Relaxed structures from a DFT study of the etch step (*N)2(*NH)Si(CF3) + H2O(g) → (*N)2Si(CF3)(OH) + *NH2 (H2O breaking the Si-N back bond (to *NH)) on β-Si3N4(0001) with 6.0 NH2 and 6.0 NH per nm²

They can include metastable forms and reference structures, such as a clean host or a free molecule. Learned potentials proposed many of the starting structures, and made any amorphous part.

A slab (CF3H43N68Si45), relaxed in r2SCAN+rVV10 with the first 60 atoms held:
160
Lattice="13.1581 0 0 -6.5791 11.3953 0 0 0 22.5" pbc="T T F"
H 10.907 0.976 6
H 6.859 1.361 6
H 1.971 1.461 6
H 4.328 4.775 6
H 0.28 5.159 6
H 8.55 5.26 6
H -2.251 8.573 6
H 6.859 8.958 6
H 1.971 9.058 6
H 4.546 1.866 6.36
H -0.657 2.727 6.36
H 9.269 3.005 6.359
H -2.033 5.664 6.36
H 5.922 6.525 6.36
H 2.689 6.803 6.359
H 4.546 9.463 6.36
H -0.657 10.323 6.36
H -3.89 10.602 6.359
N 8.772 0 7.197
Si 10.487 0.212 7.197
Si 7.731 1.379 7.197
Si 1.52 2.207 7.197
N -0.203 2.392 7.197
N 4.609 2.426 7.197
N 8.752 2.779 7.197
N 2.193 3.798 7.197
Si 3.908 4.011 7.197
Si 1.152 5.177 7.197
Si 8.099 6.006 7.197
N -1.97 6.225 7.197
N 6.376 6.191 7.197
N 2.173 6.577 7.197
N -4.386 7.597 7.197
Si -2.672 7.809 7.197
Si 7.731 8.975 7.197
Si 1.52 9.804 7.197
N -0.203 9.989 7.197
N 4.609 10.023 7.197
N -4.406 10.375 7.197
N 4.386 0 8.649
N 10.985 1.02 8.649
N 1.97 1.372 8.649
N 6.783 1.406 8.649
Si 5.059 1.591 8.649
Si -1.152 2.42 8.649
Si 9.251 3.586 8.649
N -2.193 3.799 8.649
N 4.406 4.818 8.649
N 0.203 5.205 8.649
N 8.549 5.171 8.649
Si -1.52 5.389 8.649
Si 5.427 6.218 8.649
Si 2.672 7.384 8.649
N 4.386 7.597 8.649
N -2.173 8.617 8.649
N 1.97 8.969 8.649
N 6.782 9.003 8.649
Si 5.059 9.188 8.649
Si -1.152 10.017 8.649
Si -3.908 11.183 8.649
N 8.772 0 10.129
Si 10.492 0.199 10.102
Si 7.74 1.39 10.101
Si 1.507 2.212 10.094
N -0.219 2.389 10.099
N 4.614 2.413 10.096
N 8.76 2.794 10.096
N 2.192 3.8 10.125
Si 3.913 4.001 10.101
Si 1.158 5.192 10.102
Si 8.085 6.007 10.102
N -1.962 6.211 10.095
N 6.359 6.189 10.095
N 2.181 6.592 10.096
N -4.387 7.597 10.127
Si -2.666 7.797 10.102
Si 7.737 8.985 10.102
Si 1.506 9.805 10.102
N -0.218 9.988 10.094
N 4.617 10.01 10.095
N -4.399 10.389 10.094
N 10.984 1.003 11.557
N 1.962 1.375 11.551
N 6.796 1.416 11.555
Si 5.078 1.582 11.55
Si -1.172 2.406 11.557
Si 9.244 3.606 11.558
N 4.408 4.803 11.555
N 0.216 5.216 11.555
N 8.533 5.179 11.557
Si -1.504 5.389 11.559
Si 5.417 6.208 11.559
Si 2.667 7.402 11.558
N -2.172 8.602 11.554
N 1.952 8.974 11.556
N 6.795 9.017 11.555
Si 5.076 9.185 11.558
Si -1.163 10.001 11.555
Si -3.907 11.189 11.556
N -2.191 11.393 11.646
N -2.193 3.8 11.653
N 4.386 7.598 11.65
N -0.166 2.409 12.947
N 4.563 2.457 12.926
N 8.748 2.73 12.938
N 6.419 6.214 12.943
N -2.011 6.26 12.938
N 2.167 6.526 12.939
N -0.158 10.011 12.937
N 4.564 10.054 12.936
N -4.421 10.347 12.943
Si 10.473 0.227 13.024
Si 7.724 1.365 13.018
Si 1.523 2.232 12.972
Si 3.9 4.028 13.019
Si 1.139 5.165 13.021
Si 8.117 6.016 13.02
Si -2.683 7.831 13.023
Si 7.719 8.974 13.024
Si 1.537 9.804 13.022
N 8.767 0 13.181
N 2.195 3.798 13.151
N -4.388 7.608 13.175
H 9.502 2.688 13.624
H -0.505 3.087 13.63
H -2.414 5.629 13.63
H 2.913 6.494 13.633
H 6.084 6.898 13.622
H 4.178 9.421 13.634
H -0.52 10.658 13.634
H 4.414 1.843 13.717
H -3.704 10.342 13.665
N 10.898 1.129 14.435
N 6.733 1.314 14.439
N 4.321 4.904 14.44
N 0.153 5.062 14.428
N 8.686 5.189 14.427
N -2.245 8.728 14.43
N 6.714 8.878 14.428
N 2.095 8.977 14.431
H 11.879 1.273 14.623
H 8.376 4.239 14.57
H 5.291 5.135 14.595
H -0.503 5.802 14.625
H 1.775 8.033 14.586
H -1.267 8.905 14.599
H 6.1 9.666 14.582
C 1.847 1.41 14.73
H 6.192 2.136 14.663
F 3.071 0.867 14.996
F 0.938 0.479 15.101
H 10.415 0.83 15.271
H 7.223 0.985 15.26
H 3.861 4.597 15.286
H 0.609 4.715 15.26
H 8.636 5.728 15.28
H -2.727 8.459 15.276
H 7.241 8.684 15.27
H 2.074 9.521 15.281
F 1.707 2.413 15.662

A slab (CF3H43N68Si45), relaxed in r2SCAN+rVV10 with the first 60 atoms held:
160
Lattice="13.1581 0 0 -6.5791 11.3953 0 0 0 25" pbc="T T F"
H 10.907 0.976 6
H 6.859 1.361 6
H 1.971 1.461 6
H 4.328 4.775 6
H 0.28 5.159 6
H 8.55 5.26 6
H -2.251 8.573 6
H 6.859 8.958 6
H 1.971 9.058 6
H 4.546 1.866 6.36
H -0.657 2.727 6.36
H 9.269 3.005 6.359
H -2.033 5.664 6.36
H 5.922 6.525 6.36
H 2.689 6.803 6.359
H 4.546 9.463 6.36
H -0.657 10.323 6.36
H -3.89 10.602 6.359
N 8.772 0 7.197
Si 10.487 0.212 7.197
Si 7.731 1.379 7.197
Si 1.52 2.207 7.197
N -0.203 2.392 7.197
N 4.609 2.426 7.197
N 8.752 2.779 7.197
N 2.193 3.798 7.197
Si 3.908 4.011 7.197
Si 1.152 5.177 7.197
Si 8.099 6.006 7.197
N -1.97 6.225 7.197
N 6.376 6.191 7.197
N 2.173 6.577 7.197
N -4.386 7.597 7.197
Si -2.672 7.809 7.197
Si 7.731 8.975 7.197
Si 1.52 9.804 7.197
N -0.203 9.989 7.197
N 4.609 10.023 7.197
N -4.406 10.375 7.197
N 4.386 0 8.649
N 10.985 1.02 8.649
N 1.97 1.372 8.649
N 6.783 1.406 8.649
Si 5.059 1.591 8.649
Si -1.152 2.42 8.649
Si 9.251 3.586 8.649
N -2.193 3.799 8.649
N 4.406 4.818 8.649
N 0.203 5.205 8.649
N 8.549 5.171 8.649
Si -1.52 5.389 8.649
Si 5.427 6.218 8.649
Si 2.672 7.384 8.649
N 4.386 7.597 8.649
N -2.173 8.617 8.649
N 1.97 8.969 8.649
N 6.782 9.003 8.649
Si 5.059 9.188 8.649
Si -1.152 10.017 8.649
Si -3.908 11.183 8.649
N 8.772 0 10.128
Si 10.492 0.199 10.102
Si 7.74 1.39 10.101
Si 1.507 2.212 10.094
N -0.219 2.388 10.099
N 4.614 2.413 10.096
N 8.76 2.794 10.096
N 2.192 3.8 10.125
Si 3.913 4.001 10.101
Si 1.158 5.192 10.102
Si 8.085 6.007 10.102
N -1.961 6.211 10.095
N 6.359 6.189 10.095
N 2.181 6.592 10.096
N -4.387 7.597 10.127
Si -2.666 7.797 10.102
Si 7.737 8.985 10.102
Si 1.506 9.805 10.102
N -0.218 9.988 10.094
N 4.617 10.01 10.094
N -4.4 10.389 10.094
N 10.984 1.003 11.557
N 1.962 1.375 11.551
N 6.796 1.415 11.555
Si 5.078 1.582 11.55
Si -1.172 2.405 11.558
Si 9.245 3.606 11.558
N 4.408 4.803 11.555
N 0.216 5.216 11.555
N 8.533 5.179 11.557
Si -1.504 5.389 11.559
Si 5.417 6.208 11.559
Si 2.667 7.402 11.558
N -2.172 8.602 11.554
N 1.952 8.975 11.556
N 6.795 9.017 11.555
Si 5.076 9.186 11.558
Si -1.163 10.001 11.555
Si -3.907 11.189 11.556
N -2.191 11.393 11.647
N -2.193 3.8 11.653
N 4.386 7.598 11.65
N -0.165 2.408 12.947
N 4.563 2.457 12.926
N 8.748 2.73 12.938
N 6.419 6.215 12.943
N -2.011 6.26 12.938
N 2.167 6.527 12.939
N -0.158 10.011 12.937
N 4.565 10.055 12.936
N -4.421 10.348 12.943
Si 10.473 0.227 13.024
Si 7.724 1.365 13.018
Si 1.524 2.232 12.973
Si 3.9 4.028 13.019
Si 1.139 5.165 13.021
Si 8.117 6.017 13.02
Si -2.683 7.831 13.023
Si 7.719 8.974 13.024
Si 1.537 9.804 13.022
N 8.767 0 13.181
N 2.195 3.798 13.151
N -4.388 7.609 13.175
H 9.502 2.688 13.623
H -0.505 3.085 13.63
H -2.414 5.63 13.63
H 2.913 6.495 13.634
H 6.084 6.898 13.622
H 4.18 9.421 13.635
H -0.522 10.656 13.635
H 4.417 1.844 13.718
H -3.704 10.343 13.665
N 10.898 1.129 14.435
N 6.733 1.314 14.439
N 4.321 4.904 14.44
N 0.153 5.063 14.428
N 8.686 5.189 14.426
N -2.246 8.728 14.43
N 6.715 8.879 14.428
N 2.095 8.978 14.431
H 11.879 1.27 14.626
H 8.377 4.238 14.567
H 5.291 5.136 14.594
H -0.503 5.802 14.625
H 1.774 8.033 14.587
H -1.267 8.901 14.603
H 6.101 9.667 14.583
C 1.847 1.41 14.731
H 6.195 2.138 14.665
F 3.071 0.867 14.997
F 0.938 0.479 15.101
H 10.412 0.833 15.27
H 7.221 0.981 15.259
H 3.862 4.597 15.286
H 0.609 4.716 15.26
H 8.632 5.726 15.28
H -2.73 8.459 15.275
H 7.241 8.684 15.27
H 2.076 9.522 15.282
F 1.706 2.413 15.662

A slab (CF3H45N68OSi45), relaxed in r2SCAN+rVV10 with the first 60 atoms held:
163
Lattice="13.1581 0 0 -6.5791 11.3953 0 0 0 25" pbc="T T F"
H 10.907 0.976 6
H 6.859 1.361 6
H 1.971 1.461 6
H 4.328 4.775 6
H 0.28 5.159 6
H 8.55 5.26 6
H -2.251 8.573 6
H 6.859 8.958 6
H 1.971 9.058 6
H 4.546 1.866 6.36
H -0.657 2.727 6.36
H 9.269 3.005 6.359
H -2.033 5.664 6.36
H 5.922 6.525 6.36
H 2.689 6.803 6.359
H 4.546 9.463 6.36
H -0.657 10.323 6.36
H -3.89 10.602 6.359
N 8.772 0 7.197
Si 10.487 0.212 7.197
Si 7.731 1.379 7.197
Si 1.52 2.207 7.197
N -0.203 2.392 7.197
N 4.609 2.426 7.197
N 8.752 2.779 7.197
N 2.193 3.798 7.197
Si 3.908 4.011 7.197
Si 1.152 5.177 7.197
Si 8.099 6.006 7.197
N -1.97 6.225 7.197
N 6.376 6.191 7.197
N 2.173 6.577 7.197
N -4.386 7.597 7.197
Si -2.672 7.809 7.197
Si 7.731 8.975 7.197
Si 1.52 9.804 7.197
N -0.203 9.989 7.197
N 4.609 10.023 7.197
N -4.406 10.375 7.197
N 4.386 0 8.649
N 10.985 1.02 8.649
N 1.97 1.372 8.649
N 6.783 1.406 8.649
Si 5.059 1.591 8.649
Si -1.152 2.42 8.649
Si 9.251 3.586 8.649
N -2.193 3.799 8.649
N 4.406 4.818 8.649
N 0.203 5.205 8.649
N 8.549 5.171 8.649
Si -1.52 5.389 8.649
Si 5.427 6.218 8.649
Si 2.672 7.384 8.649
N 4.386 7.597 8.649
N -2.173 8.617 8.649
N 1.97 8.969 8.649
N 6.782 9.003 8.649
Si 5.059 9.188 8.649
Si -1.152 10.017 8.649
Si -3.908 11.183 8.649
N 8.77 0 10.117
Si 10.489 0.2 10.106
Si 7.74 1.389 10.101
Si 1.507 2.212 10.094
N -0.219 2.387 10.102
N 4.616 2.414 10.096
N 8.759 2.795 10.098
N 2.192 3.8 10.124
Si 3.913 4 10.1
Si 1.159 5.19 10.1
Si 8.086 6.009 10.1
N -1.961 6.212 10.095
N 6.361 6.187 10.094
N 2.178 6.591 10.095
N -4.385 7.598 10.126
Si -2.665 7.799 10.102
Si 7.738 8.987 10.102
Si 1.506 9.806 10.101
N -0.219 9.989 10.094
N 4.617 10.011 10.092
N -4.398 10.391 10.096
N 10.972 0.999 11.564
N 1.972 1.382 11.551
N 6.801 1.424 11.557
Si 5.083 1.587 11.553
Si -1.176 2.392 11.559
Si 9.248 3.606 11.556
N 4.406 4.803 11.555
N 0.216 5.209 11.555
N 8.539 5.184 11.559
Si -1.503 5.384 11.554
Si 5.41 6.21 11.552
Si 2.662 7.407 11.556
N 4.382 7.596 11.641
N -2.174 8.606 11.554
N 1.95 8.977 11.553
N 6.797 9.013 11.554
Si 5.076 9.183 11.551
Si -1.158 10.003 11.558
Si -3.903 11.193 11.556
N 4.393 0.001 11.65
N -2.191 3.798 11.654
N -0.158 2.39 12.937
N 4.57 2.463 12.93
N 8.743 2.746 12.946
N 6.412 6.225 12.936
N -2.002 6.271 12.928
N 2.161 6.53 12.937
N -0.154 10.005 12.94
N 4.574 10.04 12.931
N -4.421 10.351 12.942
Si 7.732 1.367 13.021
Si 1.526 2.229 12.977
Si 3.901 4.032 13.021
Si 1.142 5.163 13.014
Si 8.107 6.031 13.005
Si -2.681 7.839 13.023
Si 7.716 8.98 13.026
Si 1.545 9.813 13.021
N 8.77 0.009 13.145
Si 10.485 0.208 13.054
N 2.194 3.798 13.157
N -4.386 7.611 13.177
H 2.901 6.51 13.637
H 6.082 6.918 13.609
H 4.196 9.409 13.634
H -0.511 10.656 13.637
H 4.418 1.849 13.72
H -0.597 2.855 13.723
H 9.422 2.85 13.694
H -2.305 5.649 13.667
H -3.71 10.352 13.67
N 6.754 1.307 14.447
N 4.315 4.913 14.441
N -2.243 8.72 14.436
N 6.719 8.873 14.432
N 2.118 9.01 14.431
N 0.173 5.139 14.467
N 8.574 5.191 14.471
N 11.013 0.834 14.55
H 8.078 4.314 14.592
H 5.281 5.165 14.589
H -1.27 8.927 14.604
H 6.075 9.635 14.59
H 12.014 0.8 14.685
C 1.862 1.416 14.737
H 6.194 2.112 14.685
H -0.288 6.02 14.662
H 1.803 8.081 14.659
H 10.686 1.713 14.935
F 3.099 0.899 14.997
H -1.452 4.202 15.038
F 0.98 0.462 15.113
H 10.155 4.369 15.051
H 2.264 9.587 15.246
H 7.25 0.969 15.261
O 10.879 3.765 15.32
H 3.869 4.596 15.29
H 0.728 4.86 15.269
H 8.395 5.781 15.277
H -2.73 8.472 15.284
H 7.25 8.695 15.275
F 1.702 2.417 15.664

A slab (CF3H45N68OSi45), relaxed in r2SCAN+rVV10 with the first 60 atoms held:
163
Lattice="13.1581 0 0 -6.5791 11.3953 0 0 0 25" pbc="T T F"
H 10.907 0.976 6
H 6.859 1.361 6
H 1.971 1.461 6
H 4.328 4.775 6
H 0.28 5.159 6
H 8.55 5.26 6
H -2.251 8.573 6
H 6.859 8.958 6
H 1.971 9.058 6
H 4.546 1.866 6.36
H -0.657 2.727 6.36
H 9.269 3.005 6.359
H -2.033 5.664 6.36
H 5.922 6.525 6.36
H 2.689 6.803 6.359
H 4.546 9.463 6.36
H -0.657 10.323 6.36
H -3.89 10.602 6.359
N 8.772 0 7.197
Si 10.487 0.212 7.197
Si 7.731 1.379 7.197
Si 1.52 2.207 7.197
N -0.203 2.392 7.197
N 4.609 2.426 7.197
N 8.752 2.779 7.197
N 2.193 3.798 7.197
Si 3.908 4.011 7.197
Si 1.152 5.177 7.197
Si 8.099 6.006 7.197
N -1.97 6.225 7.197
N 6.376 6.191 7.197
N 2.173 6.577 7.197
N -4.386 7.597 7.197
Si -2.672 7.809 7.197
Si 7.731 8.975 7.197
Si 1.52 9.804 7.197
N -0.203 9.989 7.197
N 4.609 10.023 7.197
N -4.406 10.375 7.197
N 4.386 0 8.649
N 10.985 1.02 8.649
N 1.97 1.372 8.649
N 6.783 1.406 8.649
Si 5.059 1.591 8.649
Si -1.152 2.42 8.649
Si 9.251 3.586 8.649
N -2.193 3.799 8.649
N 4.406 4.818 8.649
N 0.203 5.205 8.649
N 8.549 5.171 8.649
Si -1.52 5.389 8.649
Si 5.427 6.218 8.649
Si 2.672 7.384 8.649
N 4.386 7.597 8.649
N -2.173 8.617 8.649
N 1.97 8.969 8.649
N 6.782 9.003 8.649
Si 5.059 9.188 8.649
Si -1.152 10.017 8.649
Si -3.908 11.183 8.649
Si 10.491 0.199 10.1
Si 7.739 1.384 10.101
Si 1.506 2.212 10.094
N -0.22 2.39 10.1
N 4.614 2.412 10.097
N 8.759 2.791 10.096
N 2.192 3.8 10.124
Si 3.914 4.001 10.101
Si 1.161 5.193 10.101
Si 8.086 6.011 10.098
N -1.961 6.212 10.094
N 6.36 6.189 10.095
N 2.182 6.594 10.098
N -4.386 7.598 10.12
Si -2.667 7.798 10.101
Si 7.737 8.985 10.103
Si 1.507 9.802 10.107
N -0.218 9.988 10.092
N 4.621 10.011 10.098
N -4.401 10.39 10.095
N 2.195 11.394 10.121
Si 9.242 3.611 11.548
N 10.98 1.006 11.556
N 1.958 1.374 11.552
N 6.796 1.402 11.552
Si 5.079 1.579 11.551
Si -1.173 2.406 11.558
N 4.407 4.802 11.554
N 0.217 5.213 11.554
N 8.544 5.189 11.551
Si -1.502 5.39 11.556
Si 5.416 6.207 11.557
Si 2.666 7.41 11.562
N -2.176 8.603 11.551
N 1.954 8.98 11.563
N 6.8 9.009 11.557
Si 5.082 9.184 11.559
Si -1.162 10.001 11.552
Si -3.91 11.187 11.557
N -2.194 11.392 11.647
N -2.195 3.801 11.658
N 4.388 7.598 11.655
N 4.572 2.458 12.928
N 8.707 2.745 12.922
N 6.421 6.202 12.941
N -2.003 6.264 12.937
N 2.17 6.525 12.94
N -0.159 9.998 12.926
N 4.592 10.068 12.938
N -4.429 10.349 12.947
Si 10.464 0.219 13.018
Si 7.716 1.355 13.023
Si 1.525 2.232 12.973
N -0.167 2.423 12.952
Si 3.903 4.027 13.019
Si 1.145 5.166 13.017
Si 8.119 6.021 13.01
Si -2.677 7.835 13.023
Si 7.717 8.972 13.034
N 2.197 3.796 13.15
Si 1.533 9.799 13.051
N 8.768 0.002 13.161
N -4.38 7.607 13.169
H -0.474 3.148 13.604
H -2.361 5.631 13.647
H 2.917 6.489 13.633
H 6.093 6.895 13.615
H 4.439 1.849 13.725
H 9.27 2.985 13.727
H 4.341 9.446 13.7
H -3.719 10.358 13.675
H -0.552 10.575 13.664
N 4.316 4.906 14.44
N 0.152 5.058 14.426
N 8.653 5.185 14.442
N -2.236 8.718 14.436
N 6.738 8.822 14.441
N 10.98 0.941 14.515
N 6.766 1.314 14.46
H 11.931 1.291 14.498
N 1.937 9.022 14.51
H 5.28 5.157 14.598
H -0.459 5.833 14.634
H 1.797 8.031 14.611
H -1.258 8.855 14.645
C 1.845 1.408 14.73
H 6.214 2.108 14.742
H 8.124 4.363 14.698
H 6.108 9.548 14.75
H 10.375 1.642 14.92
F 3.072 0.872 14.998
F 0.94 0.475 15.097
H 7.175 0.835 15.248
H 8.727 5.8 15.242
H 7.235 8.451 15.238
H 2.618 9.392 15.161
H 3.849 4.611 15.286
H 0.634 4.729 15.252
H -2.766 8.504 15.268
H 4.386 10.971 15.647
F 1.699 2.412 15.66
O 4.344 10.094 16.115
H 4.506 10.282 17.041

A slab (CF3H45N68OSi45), relaxed in r2SCAN+rVV10 with the first 60 atoms held:
163
Lattice="13.1581 0 0 -6.5791 11.3953 0 0 0 25" pbc="T T F"
H 10.907 0.976 6
H 6.859 1.361 6
H 1.971 1.461 6
H 4.328 4.775 6
H 0.28 5.159 6
H 8.55 5.26 6
H -2.251 8.573 6
H 6.859 8.958 6
H 1.971 9.058 6
H 4.546 1.866 6.36
H -0.657 2.727 6.36
H 9.269 3.005 6.359
H -2.033 5.664 6.36
H 5.922 6.525 6.36
H 2.689 6.803 6.359
H 4.546 9.463 6.36
H -0.657 10.323 6.36
H -3.89 10.602 6.359
N 8.772 0 7.197
Si 10.487 0.212 7.197
Si 7.731 1.379 7.197
Si 1.52 2.207 7.197
N -0.203 2.392 7.197
N 4.609 2.426 7.197
N 8.752 2.779 7.197
N 2.193 3.798 7.197
Si 3.908 4.011 7.197
Si 1.152 5.177 7.197
Si 8.099 6.006 7.197
N -1.97 6.225 7.197
N 6.376 6.191 7.197
N 2.173 6.577 7.197
N -4.386 7.597 7.197
Si -2.672 7.809 7.197
Si 7.731 8.975 7.197
Si 1.52 9.804 7.197
N -0.203 9.989 7.197
N 4.609 10.023 7.197
N -4.406 10.375 7.197
N 4.386 0 8.649
N 10.985 1.02 8.649
N 1.97 1.372 8.649
N 6.783 1.406 8.649
Si 5.059 1.591 8.649
Si -1.152 2.42 8.649
Si 9.251 3.586 8.649
N -2.193 3.799 8.649
N 4.406 4.818 8.649
N 0.203 5.205 8.649
N 8.549 5.171 8.649
Si -1.52 5.389 8.649
Si 5.427 6.218 8.649
Si 2.672 7.384 8.649
N 4.386 7.597 8.649
N -2.173 8.617 8.649
N 1.97 8.969 8.649
N 6.782 9.003 8.649
Si 5.059 9.188 8.649
Si -1.152 10.017 8.649
Si -3.908 11.183 8.649
N 8.772 -0.001 10.125
Si 10.492 0.199 10.103
Si 7.74 1.389 10.1
Si 1.507 2.212 10.094
N -0.218 2.39 10.101
N 4.612 2.413 10.095
N 8.759 2.794 10.095
N 2.191 3.801 10.127
Si 3.914 4.002 10.101
Si 1.158 5.192 10.102
Si 8.086 6.007 10.102
N -1.962 6.21 10.096
N 6.361 6.189 10.094
N 2.18 6.591 10.095
N -4.385 7.597 10.125
Si -2.666 7.797 10.102
Si 7.737 8.985 10.102
Si 1.506 9.805 10.101
N -0.219 9.987 10.094
N 4.618 10.011 10.094
N -4.4 10.39 10.094
Si 5.076 1.581 11.549
N 10.983 1 11.558
N 1.967 1.379 11.552
N 6.794 1.413 11.551
Si -1.171 2.399 11.561
Si 9.242 3.604 11.558
N 4.409 4.805 11.554
N 0.212 5.216 11.56
N 8.534 5.18 11.556
Si -1.51 5.386 11.559
Si 5.42 6.21 11.558
Si 2.674 7.406 11.553
N 4.391 7.601 11.646
N -2.171 8.599 11.555
N 1.952 8.973 11.554
N 6.797 9.014 11.554
Si 5.079 9.19 11.558
Si -1.162 10 11.556
Si -3.908 11.189 11.556
N -2.191 11.391 11.647
N 10.965 3.796 11.658
N -0.156 2.398 12.947
N 4.564 2.458 12.924
N 8.739 2.732 12.937
N 6.419 6.213 12.944
N -2.014 6.253 12.944
N 2.186 6.525 12.933
N -0.157 10.005 12.937
N 4.572 10.059 12.936
N -4.425 10.347 12.942
Si 10.474 0.228 13.034
Si 7.722 1.361 13.014
Si 1.534 2.233 12.978
Si 3.906 4.03 13.018
Si 1.151 5.171 13.011
Si 8.117 6.014 13.022
Si -2.684 7.83 13.024
Si 7.718 8.973 13.025
Si 1.539 9.803 13.02
N 2.198 3.803 13.153
N -4.389 7.607 13.175
N 2.185 11.393 13.168
H 9.5 2.677 13.614
H -2.449 5.625 13.621
H 2.938 6.488 13.62
H 6.084 6.898 13.623
H 4.203 9.427 13.643
H -0.52 10.653 13.634
H 4.445 1.85 13.723
H -0.541 2.982 13.683
H -3.707 10.34 13.662
N 10.849 1.125 14.439
N 6.733 1.309 14.437
N 4.326 4.901 14.444
N 8.697 5.189 14.422
N -2.244 8.724 14.43
N 6.716 8.881 14.43
N 2.1 8.979 14.427
N 0.188 5.171 14.467
H -0.484 5.932 14.488
H 8.411 4.234 14.575
H 5.297 5.134 14.591
H 1.787 8.034 14.589
H -1.267 8.911 14.597
H 6.114 9.676 14.598
C 1.913 1.405 14.728
H 11.766 1.412 14.736
H 6.216 2.142 14.678
F 3.114 0.791 14.93
F 0.97 0.539 15.153
H 10.238 1.024 15.233
H 7.217 0.956 15.251
H 3.887 4.563 15.29
H 0.799 5.245 15.275
H 8.695 5.723 15.279
H -2.724 8.46 15.279
H 7.238 8.662 15.268
H 2.109 9.524 15.277
H -0.656 3.822 15.632
F 1.9 2.417 15.67
O -0.934 3.137 16.269
H -0.103 2.762 16.573

A slab (CF3H45N68OSi45), relaxed in r2SCAN+rVV10 with the first 60 atoms held:
163
Lattice="13.1581 0 0 -6.5791 11.3953 0 0 0 25" pbc="T T F"
H 10.907 0.976 6
H 6.859 1.361 6
H 1.971 1.461 6
H 4.328 4.775 6
H 0.28 5.159 6
H 8.55 5.26 6
H -2.251 8.573 6
H 6.859 8.958 6
H 1.971 9.058 6
H 4.546 1.866 6.36
H -0.657 2.727 6.36
H 9.269 3.005 6.359
H -2.033 5.664 6.36
H 5.922 6.525 6.36
H 2.689 6.803 6.359
H 4.546 9.463 6.36
H -0.657 10.323 6.36
H -3.89 10.602 6.359
N 8.772 0 7.197
Si 10.487 0.212 7.197
Si 7.731 1.379 7.197
Si 1.52 2.207 7.197
N -0.203 2.392 7.197
N 4.609 2.426 7.197
N 8.752 2.779 7.197
N 2.193 3.798 7.197
Si 3.908 4.011 7.197
Si 1.152 5.177 7.197
Si 8.099 6.006 7.197
N -1.97 6.225 7.197
N 6.376 6.191 7.197
N 2.173 6.577 7.197
N -4.386 7.597 7.197
Si -2.672 7.809 7.197
Si 7.731 8.975 7.197
Si 1.52 9.804 7.197
N -0.203 9.989 7.197
N 4.609 10.023 7.197
N -4.406 10.375 7.197
N 4.386 0 8.649
N 10.985 1.02 8.649
N 1.97 1.372 8.649
N 6.783 1.406 8.649
Si 5.059 1.591 8.649
Si -1.152 2.42 8.649
Si 9.251 3.586 8.649
N -2.193 3.799 8.649
N 4.406 4.818 8.649
N 0.203 5.205 8.649
N 8.549 5.171 8.649
Si -1.52 5.389 8.649
Si 5.427 6.218 8.649
Si 2.672 7.384 8.649
N 4.386 7.597 8.649
N -2.173 8.617 8.649
N 1.97 8.969 8.649
N 6.782 9.003 8.649
Si 5.059 9.188 8.649
Si -1.152 10.017 8.649
Si -3.908 11.183 8.649
N 8.773 0 10.127
Si 10.493 0.199 10.102
Si 7.74 1.39 10.101
Si 1.507 2.212 10.093
N -0.218 2.39 10.098
N 4.613 2.413 10.096
N 8.759 2.794 10.096
N 2.192 3.8 10.127
Si 3.914 4.001 10.101
Si 1.158 5.192 10.102
Si 8.085 6.007 10.102
N -1.961 6.212 10.094
N 6.359 6.189 10.095
N 2.182 6.591 10.096
N -4.387 7.597 10.127
Si -2.667 7.797 10.101
Si 7.736 8.985 10.103
Si 1.507 9.805 10.102
N -0.218 9.989 10.094
N 4.618 10.01 10.095
N -4.4 10.389 10.095
N 10.988 1.004 11.556
N 1.961 1.374 11.551
N 6.795 1.413 11.554
Si 5.078 1.581 11.55
Si -1.172 2.408 11.555
Si 9.244 3.605 11.559
N 4.407 4.803 11.555
N 0.216 5.217 11.556
N 8.534 5.179 11.556
Si -1.504 5.39 11.559
Si 5.417 6.208 11.559
Si 2.668 7.404 11.558
N -2.173 8.602 11.553
N 1.951 8.974 11.555
N 6.795 9.018 11.556
Si 5.075 9.187 11.56
Si -1.162 10 11.556
Si -3.908 11.186 11.557
N -2.191 11.392 11.648
N -2.193 3.801 11.652
N 4.387 7.598 11.651
N -0.163 2.423 12.945
N 4.562 2.456 12.925
N 8.747 2.729 12.938
N 6.42 6.211 12.942
N -2.011 6.26 12.938
N 2.168 6.528 12.939
N -0.158 10.006 12.938
N 4.564 10.056 12.939
N -4.423 10.347 12.947
Si 10.472 0.231 13.024
Si 7.725 1.362 13.017
Si 1.525 2.237 12.967
Si 3.904 4.029 13.02
Si 1.141 5.169 13.021
Si 8.118 6.016 13.019
Si -2.684 7.831 13.021
Si 7.715 8.973 13.028
Si 1.538 9.802 13.023
N 2.198 3.8 13.157
N -4.389 7.608 13.175
N 2.188 11.392 13.174
H 9.503 2.672 13.623
H -0.487 3.13 13.609
H -2.421 5.629 13.626
H 2.911 6.503 13.636
H 6.089 6.901 13.618
H 4.171 9.424 13.635
H -0.52 10.65 13.638
H 4.437 1.848 13.724
H -3.699 10.332 13.663
N 10.894 1.155 14.419
N 6.734 1.311 14.44
N 4.327 4.903 14.441
N 0.151 5.063 14.425
N 8.691 5.189 14.424
N -2.247 8.728 14.43
N 6.711 8.853 14.426
N 2.1 8.981 14.43
H 11.873 1.381 14.513
H 8.396 4.234 14.565
H 5.296 5.139 14.592
H -0.51 5.801 14.614
H 1.783 8.042 14.615
H -1.268 8.902 14.599
H 6.049 9.591 14.616
C 1.841 1.411 14.727
H 6.214 2.146 14.671
F 3.062 0.885 15.013
F 0.938 0.45 15.077
H 10.549 0.763 15.286
H 7.236 0.982 15.254
H 3.869 4.598 15.288
H 0.609 4.729 15.261
H 8.643 5.724 15.28
H -2.726 8.45 15.275
H 7.21 8.606 15.27
H 2.175 9.533 15.271
F 1.656 2.395 15.666
H 6.047 11.311 16.379
O 5.307 10.885 16.825
H 5.655 10.637 17.685
